Relaxed structures from a DFT study of one W atom on free-standing monolayer 1H-WS2 with a vacancy of one W and three of its S neighbours (cut from the upper face)

They can include metastable forms and reference structures, such as a clean host or a free molecule. Learned potentials proposed many of the starting structures, and made any amorphous part.

A slab (S51W27, net moment 4 μB), relaxed in r2SCAN+rVV10:
78
Lattice="14.2655 8.2362 0 -14.2655 8.2362 0 0 0 17" pbc="T T F"
S -1.607 4.624 6.845
S 9.457 7.316 6.845
S 0.036 1.745 6.867
S -3.167 1.828 6.942
S 1.592 4.581 6.898
S 7.881 4.563 6.935
S -0.012 7.365 6.935
S -3.171 12.803 6.898
S -1.494 15.568 6.867
S -7.987 4.611 7.045
S -4.812 4.569 6.966
S 4.727 4.577 6.952
S -9.627 7.331 7.035
S -6.401 7.314 7.008
S -3.212 7.322 6.966
S 3.16 7.357 6.962
S 6.318 7.356 6.966
S -11.147 10.006 6.952
S -7.974 10.053 6.98
S -4.792 10.057 6.962
S -1.601 10.09 6.952
S 1.572 10.114 6.98
S 4.73 10.122 7.008
S 7.902 10.118 6.966
S 0.026 12.886 6.952
S 3.103 12.907 7.035
W 1.528 2.747 8.432
W -1.46 2.784 8.374
W 11.124 8.108 8.374
W -1.615 13.775 8.432
W -4.744 2.739 8.484
W 4.701 2.752 8.524
W -3.179 5.454 8.5
W -0.02 5.492 8.454
W 3.143 5.504 8.504
W 6.319 5.502 8.506
W 9.499 5.507 8.454
W -4.79 8.239 8.541
W -1.606 8.249 8.506
W 1.565 8.262 8.521
W 4.735 8.265 8.541
W 7.952 8.261 8.5
W -6.373 10.986 8.521
W -3.196 10.998 8.504
W -0.033 11.025 8.524
W -0.431 0.248 8.632
W -9.588 5.535 8.612
W -6.364 5.493 8.581
W -7.989 8.245 8.567
W -11.201 8.267 8.592
W 3.13 11.032 8.567
W 6.325 11.001 8.581
W 1.505 13.802 8.592
S -1.546 4.503 10.018
S 1.517 4.541 10.025
S 9.593 7.323 10.018
S -12.993 7.501 9.983
S -3.175 12.888 10.025
S -2.088 1.205 10.09
S 3.046 1.877 10.087
S -4.717 4.522 10.088
S -7.961 4.596 10.148
S 4.725 4.595 10.072
S 7.924 4.603 10.052
S -6.371 7.339 10.124
S -3.178 7.297 10.069
S -0.025 7.308 10.052
S 3.14 7.327 10.084
S 6.357 7.34 10.069
S -7.973 10.098 10.097
S -4.775 10.089 10.084
S -1.617 10.082 10.072
S 1.533 10.091 10.097
S 4.724 10.083 10.124
S 7.99 10.059 10.088
S -0.103 12.895 10.087
S -9.611 7.393 10.155
S 3.057 12.863 10.155

A slab (S51W27, net moment 4 μB), relaxed in r2SCAN+rVV10:
78
Lattice="14.2655 8.2362 0 -14.2655 8.2362 0 0 0 17" pbc="T T F"
S 0.069 1.737 6.835
S -1.471 15.539 6.836
S -1.595 4.541 6.934
S 9.534 7.342 6.935
S 11.114 10.052 6.914
S 1.594 4.54 6.952
S -4.776 4.559 7.019
S 4.743 4.566 6.996
S 7.915 4.573 6.982
S -6.384 7.312 7.033
S -3.19 7.308 7.001
S -0.005 7.327 6.982
S 3.168 7.327 7.006
S 6.339 7.339 7.002
S -11.143 10.013 7.003
S -7.953 10.054 7.012
S -4.765 10.06 7.005
S -1.585 10.077 6.995
S 1.58 10.092 7.013
S 4.739 10.103 7.034
S 7.927 10.087 7.019
S -3.138 12.817 6.951
S 0.022 12.873 7.002
S -9.636 7.327 7.057
S 6.294 12.835 7.056
S 3.099 12.911 7.057
W -0.06 0.033 8.44
W -1.49 2.651 8.424
W 11.225 8.198 8.425
W 1.501 2.695 8.484
W -3.163 5.455 8.547
W -0.007 5.45 8.504
W 3.154 5.471 8.55
W 9.54 5.512 8.504
W -1.593 8.232 8.55
W 7.958 8.243 8.548
W -3.165 11 8.549
W -1.584 13.818 8.483
W 4.721 2.738 8.563
W -6.354 5.484 8.597
W 6.337 5.495 8.55
W -11.246 8.23 8.608
W -7.98 8.242 8.59
W -4.77 8.23 8.573
W 1.573 8.24 8.56
W 4.751 8.246 8.573
W -6.352 10.985 8.56
W -0.013 11.01 8.563
W 3.136 11.02 8.591
W 6.336 10.991 8.597
W 9.558 10.951 8.561
W 4.692 13.76 8.624
W 1.512 13.853 8.609
S -1.535 4.448 10.045
S 9.645 7.337 10.045
S 11.308 9.941 10.039
S 3.063 1.835 10.107
S -4.724 4.541 10.13
S 1.525 4.499 10.072
S 4.743 4.575 10.116
S 7.952 4.602 10.094
S -6.364 7.328 10.144
S -3.165 7.293 10.115
S -0.013 7.28 10.094
S 3.154 7.307 10.119
S 6.365 7.325 10.115
S -7.951 10.08 10.131
S -4.754 10.083 10.119
S -1.594 10.072 10.115
S 1.558 10.076 10.131
S 4.735 10.077 10.145
S 7.968 10.052 10.13
S -3.136 12.896 10.071
S -0.061 12.897 10.109
S 1.337 15.696 10.143
S -9.612 7.373 10.164
S 6.318 12.821 10.164
S 3.073 12.867 10.165

A slab (S51W27), relaxed in r2SCAN+rVV10:
78
Lattice="14.2655 8.2362 0 -14.2655 8.2362 0 0 0 17" pbc="T T F"
S 7.917 4.594 6.837
S 9.581 7.382 6.836
S -3.102 12.876 6.836
S -3.092 1.845 6.893
S -1.556 4.508 6.929
S 4.694 4.55 6.871
S -7.982 4.611 6.908
S -4.773 4.584 6.886
S -6.395 7.334 6.887
S -3.184 7.316 6.883
S -0.017 7.288 6.908
S 3.135 7.301 6.887
S 6.333 7.337 6.857
S 12.898 7.469 6.858
S -7.998 10.06 6.871
S -4.765 10.086 6.857
S -1.588 10.085 6.87
S 1.564 10.081 6.886
S 4.724 10.091 6.882
S 7.921 10.088 6.87
S 0.031 12.905 6.892
S 3.106 12.905 6.929
S 2.928 1.714 6.96
S 1.505 4.457 6.955
S -9.673 7.345 6.955
W -4.751 2.746 8.438
W 4.677 2.723 8.44
W 6.323 5.493 8.404
W 9.544 5.533 8.376
W -1.604 8.248 8.442
W 4.739 8.239 8.429
W 11.216 8.24 8.391
W -4.781 8.255 8.429
W 7.95 8.25 8.41
W -6.367 11 8.404
W -3.166 11.029 8.41
W -0.017 11.018 8.438
W 6.322 10.993 8.442
W -1.542 13.862 8.391
W -1.532 2.703 8.517
W -6.367 5.504 8.451
W -3.184 5.48 8.452
W -0.024 5.459 8.497
W 3.133 5.463 8.454
W 1.563 8.24 8.451
W -7.988 8.252 8.454
W 3.135 11.009 8.452
W 1.555 13.828 8.517
W 4.695 13.757 8.497
W 0.031 0.042 8.559
W 1.46 2.659 8.575
W -11.253 8.206 8.575
S 7.941 4.608 9.945
S 9.606 7.336 9.943
S -3.129 12.92 9.943
S -1.624 4.549 10.05
S -4.773 4.574 10.006
S 4.746 4.567 9.982
S -6.369 7.348 10
S -3.198 7.336 9.996
S -0.025 7.335 10.019
S 3.16 7.317 10
S 6.354 7.321 9.968
S 11.112 10.021 9.998
S -7.957 10.096 9.982
S -4.769 10.112 9.968
S -1.609 10.1 9.989
S 1.555 10.086 10.006
S 4.735 10.069 9.996
S 7.924 10.062 9.989
S 3.108 12.826 10.05
S 6.32 12.817 10.019
S -0.051 12.882 9.998
S 3.121 1.825 10.086
S 1.565 4.549 10.066
S -9.564 7.351 10.066
S -0.099 1.746 10.164
S 1.442 15.548 10.163

A slab (S51W27), relaxed in r2SCAN+rVV10:
78
Lattice="14.2655 8.2362 0 -14.2655 8.2362 0 0 0 17" pbc="T T F"
S -3.245 1.874 6.764
S 0.004 1.75 6.95
S -4.819 4.602 6.935
S -1.587 4.562 6.915
S 9.521 7.33 6.914
S 7.869 10.108 6.935
S 1.575 4.541 6.994
S -7.999 4.618 7.032
S 4.729 4.572 7.028
S 7.928 4.597 7.024
S -6.397 7.347 7.026
S -3.195 7.334 7.003
S -0.018 7.308 7.024
S 3.145 7.32 7.029
S 6.316 7.335 7.003
S -11.142 10.003 7.019
S -7.953 10.082 7.037
S -4.767 10.088 7.029
S -1.595 10.09 7.027
S 1.558 10.083 7.037
S 4.704 10.102 7.026
S -3.146 12.837 6.994
S 0.031 12.884 7.018
S -1.513 15.594 6.951
S -9.642 7.339 7.064
S 3.089 12.917 7.065
W -1.713 2.628 8.371
W -4.749 2.741 8.429
W 11.132 8.406 8.372
W 1.55 2.687 8.525
W -3.184 5.441 8.508
W -0.033 5.426 8.55
W 9.55 5.551 8.55
W 7.96 8.272 8.508
W -1.552 13.786 8.524
W -0.05 0.03 8.575
W 4.717 2.741 8.594
W -9.576 5.529 8.623
W -6.373 5.498 8.566
W 3.139 5.476 8.584
W 6.332 5.511 8.573
W -11.235 8.206 8.645
W -4.78 8.242 8.578
W -1.607 8.233 8.573
W 1.559 8.233 8.591
W -7.981 8.256 8.6
W 4.738 8.255 8.578
W -6.351 11.006 8.591
W -3.173 11.016 8.584
W -0.016 11.017 8.594
W 3.124 11.02 8.6
W 6.317 11.006 8.566
W 1.541 13.863 8.645
S -1.641 4.38 10.029
S 9.65 7.466 10.029
S 3.081 1.822 10.149
S -4.733 4.503 10.057
S 1.516 4.491 10.11
S -7.946 4.587 10.145
S 4.74 4.587 10.142
S 7.951 4.633 10.125
S -6.366 7.324 10.139
S -3.189 7.266 10.107
S -0.037 7.27 10.125
S 3.152 7.317 10.144
S 6.378 7.365 10.107
S -4.761 10.084 10.143
S -1.602 10.074 10.142
S 4.739 10.088 10.139
S 7.998 10.083 10.057
S -3.132 12.914 10.11
S -0.038 12.893 10.148
S -12.843 7.415 10.236
S -9.589 7.366 10.181
S 12.726 9.122 10.155
S -7.949 10.089 10.153
S 1.553 10.075 10.153
S 3.091 12.857 10.181

A slab (S51W27, net moment 2 μB), relaxed in r2SCAN+rVV10:
78
Lattice="14.2655 8.2362 0 -14.2655 8.2362 0 0 0 17" pbc="T T F"
S 0.077 1.735 6.836
S -1.464 15.537 6.836
S -3.143 1.814 6.914
S -1.587 4.539 6.934
S 9.541 7.34 6.935
S 1.601 4.54 6.951
S -4.768 4.557 7.019
S 4.75 4.564 6.995
S -6.376 7.311 7.034
S -3.182 7.307 7.002
S 0.002 7.326 6.982
S 3.176 7.326 7.005
S 6.346 7.338 7.002
S -11.134 10.011 7.003
S -7.945 10.052 7.013
S -4.757 10.059 7.006
S -1.578 10.076 6.996
S 1.587 10.091 7.013
S 4.746 10.102 7.033
S 7.935 10.086 7.019
S -6.343 12.807 6.982
S -3.131 12.815 6.952
S 0.028 12.873 7.003
S -7.963 4.597 7.056
S -9.627 7.326 7.057
S 3.107 12.911 7.057
W -0.053 0.03 8.44
W -1.482 2.648 8.425
W 11.231 8.195 8.425
W 1.51 2.693 8.483
W 0.001 5.449 8.504
W -3.155 5.453 8.548
W 3.162 5.47 8.549
W 7.966 8.242 8.548
W -3.157 10.999 8.55
W -4.718 13.747 8.505
W -1.577 13.817 8.483
W -4.699 2.713 8.561
W 4.729 2.736 8.563
W -9.566 5.523 8.625
W -6.345 5.483 8.597
W 6.345 5.494 8.55
W -11.237 8.23 8.609
W -7.972 8.24 8.591
W -4.762 8.229 8.573
W -1.586 8.23 8.55
W 1.581 8.238 8.56
W 4.758 8.245 8.573
W -6.344 10.984 8.56
W -0.006 11.009 8.563
W 3.143 11.02 8.591
W 6.344 10.99 8.597
W 1.52 13.853 8.609
S -2.949 1.703 10.039
S -1.527 4.446 10.045
S 9.651 7.336 10.046
S 3.071 1.834 10.108
S -4.716 4.539 10.13
S 1.534 4.498 10.072
S 4.75 4.574 10.116
S 7.959 4.601 10.094
S -6.355 7.327 10.145
S -3.157 7.291 10.115
S -0.005 7.278 10.093
S 3.161 7.306 10.119
S 6.372 7.324 10.115
S -12.921 7.459 10.143
S -7.943 10.079 10.131
S -4.747 10.082 10.119
S -1.586 10.071 10.116
S 1.566 10.075 10.131
S 4.742 10.076 10.144
S 7.976 10.051 10.13
S -3.129 12.895 10.072
S -0.053 12.896 10.108
S -7.94 4.584 10.164
S -9.603 7.372 10.164
S 3.08 12.866 10.164

A slab (S51W27, net moment 2 μB), relaxed in r2SCAN+rVV10:
78
Lattice="14.2655 8.2362 0 -14.2655 8.2362 0 0 0 17" pbc="T T F"
S 7.938 4.584 6.836
S 9.6 7.372 6.836
S -3.082 12.867 6.836
S -3.073 1.834 6.893
S -1.536 4.498 6.928
S 4.714 4.54 6.87
S -7.962 4.601 6.906
S -4.753 4.574 6.885
S -6.375 7.324 6.885
S -3.163 7.306 6.881
S 0.003 7.278 6.906
S 3.155 7.291 6.885
S 6.353 7.327 6.856
S 12.918 7.459 6.857
S -7.978 10.051 6.869
S -4.744 10.076 6.856
S -1.568 10.075 6.869
S 1.583 10.071 6.885
S 4.744 10.081 6.881
S 7.941 10.079 6.869
S 0.051 12.896 6.892
S 3.127 12.895 6.928
S 2.948 1.704 6.96
S 1.525 4.446 6.954
S -9.654 7.335 6.954
W -4.731 2.736 8.437
W 4.698 2.713 8.439
W -6.347 5.494 8.45
W 6.343 5.483 8.404
W 9.564 5.523 8.376
W -4.76 8.245 8.427
W -1.583 8.238 8.44
W 4.759 8.229 8.428
W 7.969 8.24 8.41
W 11.235 8.229 8.392
W -6.346 10.99 8.403
W -3.145 11.02 8.409
W 0.003 11.009 8.437
W 6.342 10.984 8.441
W -1.521 13.853 8.392
W -1.512 2.693 8.517
W -0.004 5.449 8.496
W -3.164 5.47 8.451
W 3.153 5.453 8.453
W -7.968 8.242 8.452
W 1.583 8.23 8.45
W 3.155 10.999 8.451
W 4.716 13.747 8.495
W 1.575 13.818 8.517
W 0.051 0.03 8.56
W 1.48 2.648 8.575
W -11.233 8.195 8.574
S 7.961 4.597 9.944
S 9.625 7.326 9.944
S -3.109 12.91 9.944
S -1.604 4.539 10.049
S -4.753 4.564 10.005
S 4.766 4.557 9.981
S -6.349 7.338 9.998
S -3.178 7.326 9.995
S -0.004 7.325 10.018
S 3.18 7.307 9.999
S 6.373 7.311 9.967
S 11.132 10.011 9.998
S -7.937 10.086 9.981
S -4.748 10.102 9.967
S -1.589 10.09 9.988
S 1.576 10.076 10.005
S 4.755 10.059 9.995
S 7.943 10.053 9.988
S 3.128 12.816 10.049
S 6.341 12.808 10.018
S -0.03 12.873 9.998
S 3.141 1.814 10.085
S 1.585 4.539 10.065
S -9.544 7.341 10.065
S -0.079 1.735 10.164
S 1.462 15.538 10.164

A slab (S51W27, net moment 2 μB), relaxed in r2SCAN+rVV10:
78
Lattice="14.2655 8.2362 0 -14.2655 8.2362 0 0 0 17" pbc="T T F"
S 0.07 1.714 6.835
S -1.45 15.554 6.835
S -3.143 1.815 6.933
S -1.596 4.579 6.865
S 1.599 4.559 6.899
S 7.899 4.567 6.94
S -0.006 7.348 6.94
S 9.502 7.328 6.865
S -3.149 12.807 6.899
S -7.983 4.609 7.04
S -4.803 4.565 6.959
S 4.737 4.568 6.957
S -9.654 7.326 7.043
S -6.404 7.313 7.008
S -3.202 7.306 6.97
S 3.169 7.349 6.965
S 6.338 7.356 6.97
S -11.145 9.99 6.964
S -7.968 10.051 6.982
S -4.781 10.053 6.965
S -1.588 10.086 6.957
S 1.577 10.111 6.982
S 4.73 10.125 7.008
S 7.91 10.113 6.959
S 0.041 12.892 6.964
S 3.093 12.934 7.043
W -1.439 2.693 8.366
W 1.527 2.72 8.44
W 11.214 8.136 8.366
W -1.593 13.79 8.44
W -4.742 2.738 8.481
W 4.711 2.742 8.532
W -3.17 5.432 8.502
W -0.014 5.468 8.457
W 3.152 5.493 8.506
W 6.332 5.501 8.508
W 9.523 5.514 8.457
W -4.783 8.229 8.54
W -1.598 8.238 8.508
W 1.571 8.253 8.523
W 4.747 8.263 8.539
W 7.976 8.266 8.502
W -6.362 10.985 8.524
W -3.181 10.996 8.506
W -0.019 11.021 8.532
W -0.218 0.125 8.556
W -9.58 5.531 8.614
W -6.36 5.488 8.577
W -11.273 8.216 8.599
W -7.994 8.246 8.57
W 3.127 11.036 8.57
W 6.332 11 8.577
W 1.513 13.89 8.599
S -1.537 4.446 10.002
S 1.526 4.526 10.021
S 9.646 7.344 10.002
S -3.157 12.887 10.021
S -1.879 1.085 10.117
S 3.046 1.85 10.075
S -4.713 4.516 10.085
S -7.951 4.59 10.147
S 4.736 4.589 10.074
S 7.943 4.607 10.053
S -6.37 7.334 10.119
S -3.17 7.281 10.068
S -0.019 7.29 10.053
S 3.152 7.321 10.082
S 6.374 7.341 10.068
S -9.625 7.385 10.148
S -7.961 10.092 10.101
S -4.765 10.082 10.082
S -1.607 10.076 10.074
S 1.545 10.084 10.101
S 4.729 10.085 10.119
S 7.998 10.059 10.085
S -0.079 12.909 10.075
S 3.057 12.879 10.148
S -12.952 7.478 10.165
